Relaxed structures from a DFT study of the aqueous equilibrium [MnO3(OH)] ⇌ [MnO4]⁻ + H⁺

They can include metastable forms and fragments. Learned potentials proposed many of the starting structures.

A dissolved species (1 H, 1 Mn and 4 O atoms, singlet), relaxed in B3LYP-D4 in a continuum of water:
6
pbc="F F F"
Mn -0.238 -0.34 0.103
O -1.071 -0.476 1.416
O -1.155 -0.373 -1.162
O 0.854 -1.455 0.002
O 0.534 1.213 0.214
H 1.077 1.431 -0.572

A dissolved species (1 H, 1 Mn and 4 O atoms, singlet), relaxed in B3LYP-D4 in a continuum of water:
6
pbc="F F F"
Mn -0.051 -0.32 -0.278
O 0.617 -1.277 0.754
O -0.12 1.276 0.412
O 0.791 -0.242 -1.596
O -1.516 -0.77 -0.596
H 0.279 1.333 1.303

A dissolved species (1 Mn and 4 O atoms, charge -1, singlet), relaxed in B3LYP-D4 in a continuum of water:
5
pbc="F F F"
Mn 0 0 0
O 0.83 0.962 -0.966
O 0.961 -0.568 1.14
O -1.193 0.821 0.671
O -0.598 -1.214 -0.846

A dissolved species with 12 outer waters (24 H, 1 Mn and 16 O atoms, charge -1, singlet), relaxed in B3LYP-D4 in a continuum of water:
41
pbc="F F F"
Mn -1.58 0.515 0.041
O -0.541 1.727 0.319
O -0.812 -0.657 -0.701
O -2.152 -0.012 1.42
O -2.773 1.035 -0.88
O 0.062 1.664 3.105
H -0.187 1.855 2.179
H 0.727 2.335 3.325
O 0.175 0.959 -3.807
H 0.802 0.331 -3.376
H 0.178 1.753 -3.224
O -1.059 -3.171 0.878
H -0.619 -2.371 0.545
H -1.937 -3.139 0.431
O 2.059 0.598 -0.088
H 1.234 1.12 -0.013
H 2.775 1.248 -0.017
O -2.396 0.089 -3.568
H -1.452 0.376 -3.676
H -2.66 0.475 -2.711
O 3.507 -0.402 4.217
H 2.831 -0.523 3.501
H 4.287 -0.042 3.768
O 0.053 3.15 -2.083
H 0.897 3.612 -1.965
H -0.125 2.73 -1.217
O -2.478 -2.573 -3.025
H -3.009 -2.984 -3.722
H -2.446 -1.607 -3.257
O 2.271 1.573 5.741
H 2.715 0.878 5.2
H 1.338 1.515 5.488
O 1.497 -0.638 2.395
H 0.946 0.111 2.719
H 1.786 -0.329 1.51
O -3.467 -2.904 -0.493
H -3.16 -2.801 -1.43
H -4.042 -3.684 -0.502
O 1.92 -0.758 -2.496
H 2.032 -0.287 -1.636
H 2.803 -0.767 -2.895

A dissolved species with 12 outer waters (24 H, 1 Mn and 16 O atoms, charge -1, singlet), relaxed in B3LYP-D4 in a continuum of water:
41
pbc="F F F"
Mn -1.779 -1.594 -1.159
O -0.289 -1.075 -0.884
O -2.376 -2.205 0.189
O -2.688 -0.372 -1.636
O -1.746 -2.71 -2.287
O -1.741 1.325 2.392
H -2.489 1.209 1.747
H -2.159 1.555 3.236
O 2.189 1.316 -3.217
H 3.112 1.587 -3.094
H 1.751 1.502 -2.35
O -2.997 3.761 -0.361
H -2.907 3.828 -1.324
H -2.07 3.665 -0.018
O -0.31 -2.921 2.055
H 0.405 -3.27 1.466
H -1.066 -2.763 1.459
O 1.836 -1.415 -2.794
H 2.004 -0.473 -3.033
H 1.006 -1.38 -2.282
O -0.562 3.299 0.792
H -0.052 2.719 0.179
H -0.915 2.672 1.463
O 0.857 1.532 -0.816
H 1.507 1.212 -0.141
H 0.271 0.757 -0.93
O 2.431 0.39 1.096
H 1.713 0.121 1.738
H 3.08 0.891 1.611
O 0.446 -0.36 2.719
H -0.355 0.193 2.574
H 0.172 -1.283 2.491
O 3.245 -1.8 -0.419
H 2.993 -1.019 0.126
H 2.831 -1.637 -1.3
O -3.703 1.233 0.513
H -3.54 2.136 0.145
H -3.415 0.631 -0.2
O 1.706 -3.873 0.459
H 1.334 -4.265 -0.345
H 2.272 -3.121 0.138

A dissolved species with 12 outer waters (24 H, 1 Mn and 16 O atoms, charge -1, singlet), relaxed in B3LYP-D4 in a continuum of water:
41
pbc="F F F"
Mn -0.394 -2.809 -1.69
O 0.176 -2.002 -2.945
O 0.776 -3.681 -1.036
O -0.939 -1.771 -0.603
O -1.572 -3.762 -2.16
O -0.07 -2.019 3.152
H -0.908 -2.263 2.694
H 0.633 -2.168 2.481
O 2.463 2.466 -3.756
H 2.137 1.694 -3.233
H 3.408 2.527 -3.551
O -3.208 0.251 1.874
H -4.079 0.613 2.098
H -3.058 0.456 0.912
O -0.798 0.65 3.209
H -0.472 -0.284 3.23
H -1.685 0.583 2.789
O -2.453 -2.44 1.746
H -2.833 -1.539 1.859
H -2.022 -2.393 0.872
O 2.481 0.153 0.226
H 1.913 0.773 0.738
H 2.299 -0.739 0.597
O 0.771 1.96 1.48
H 0.191 1.5 2.151
H 1.153 2.725 1.935
O 0.835 4.344 -2.396
H 0.329 3.698 -1.858
H 1.454 3.774 -2.903
O -0.422 2.218 -0.996
H -0.033 2.208 -0.089
H 0.148 1.584 -1.496
O -2.599 0.562 -0.743
H -1.864 1.22 -0.836
H -2.146 -0.298 -0.839
O 1.368 0.492 -2.211
H 1.005 -0.354 -2.536
H 1.819 0.284 -1.348
O 1.923 -2.399 1.208
H 2.692 -2.899 1.524
H 1.577 -2.915 0.45

A dissolved species with 12 outer waters (24 H, 1 Mn and 16 O atoms, charge -1, singlet), relaxed in B3LYP-D4 in a continuum of water:
41
pbc="F F F"
Mn 1.141 1.027 0.775
O 2.335 1.614 -0.132
O 1.547 -0.405 1.315
O 0.88 2.01 2.018
O -0.176 0.918 -0.096
O 3.283 -2.415 -0.756
H 3.809 -1.6 -0.561
H 3.889 -2.994 -1.242
O 1.736 1.141 -2.829
H 2.454 1.372 -3.439
H 2.045 1.42 -1.941
O -2.136 0.2 3.248
H -2.163 1.087 2.823
H -1.265 0.195 3.704
O -1.525 -3.171 -5.465
H -1.943 -2.329 -5.232
H -0.586 -3.072 -5.174
O 4.602 -0.063 -0.181
H 3.866 0.584 -0.167
H 5.167 0.225 -0.915
O 1.106 -2.995 -4.65
H 1.663 -2.531 -5.293
H 1.168 -2.454 -3.817
O 1.19 -1.567 -2.355
H 1.394 -0.626 -2.552
H 1.936 -1.873 -1.786
O -0.853 2.055 -3.331
H -0.859 2.443 -4.218
H 0.076 1.765 -3.193
O -6.433 -0.919 3.592
H -5.625 -0.607 4.069
H -6.488 -0.355 2.807
O -1.893 2.756 2.1
H -2.045 3.444 2.765
H -0.92 2.671 2.051
O -4.183 -0.145 4.988
H -4.306 0.691 5.461
H -3.421 0.018 4.369
O 0.424 0.442 4.385
H 0.397 0.996 5.18
H 0.713 1.046 3.672

A dissolved species with 12 outer waters (24 H, 1 Mn and 16 O atoms, charge -1, singlet), relaxed in B3LYP-D4 in a continuum of water:
41
pbc="F F F"
Mn -0.64 0.549 -3.499
O 0.155 1.27 -2.321
O -0.413 -1.029 -3.399
O -2.203 0.877 -3.356
O -0.112 1.075 -4.901
O -2.653 1.277 0.682
H -3.092 1.43 1.532
H -1.766 0.875 0.892
O 2.389 3.51 2.716
H 2.033 3.254 3.58
H 2.341 2.686 2.173
O 2.278 1.253 1.132
H 2.703 0.492 1.585
H 1.336 0.959 1.053
O 2.588 -2.114 -0.383
H 2.73 -1.258 -0.852
H 1.614 -2.236 -0.436
O -2.729 -2.875 -0.484
H -3.128 -2.005 -0.746
H -3.029 -3.027 0.425
O 0.512 -1.237 3.307
H 0.537 -0.693 4.108
H 1.45 -1.29 3.002
O 3.01 -1.255 2.149
H 3.821 -1.626 2.527
H 2.911 -1.658 1.243
O -3.696 -0.431 -1.223
H -3.23 -0.098 -2.014
H -3.391 0.169 -0.502
O -0.244 0.138 1.036
H -0.203 -0.582 0.356
H -0.095 -0.328 1.893
O -0.17 -1.965 -0.731
H -1.052 -2.391 -0.581
H -0.206 -1.66 -1.659
O -2.675 3.064 -1.468
H -2.661 2.501 -0.664
H -2.553 2.427 -2.195
O 2.83 0.453 -1.477
H 2.714 0.838 -0.576
H 1.988 0.661 -1.923
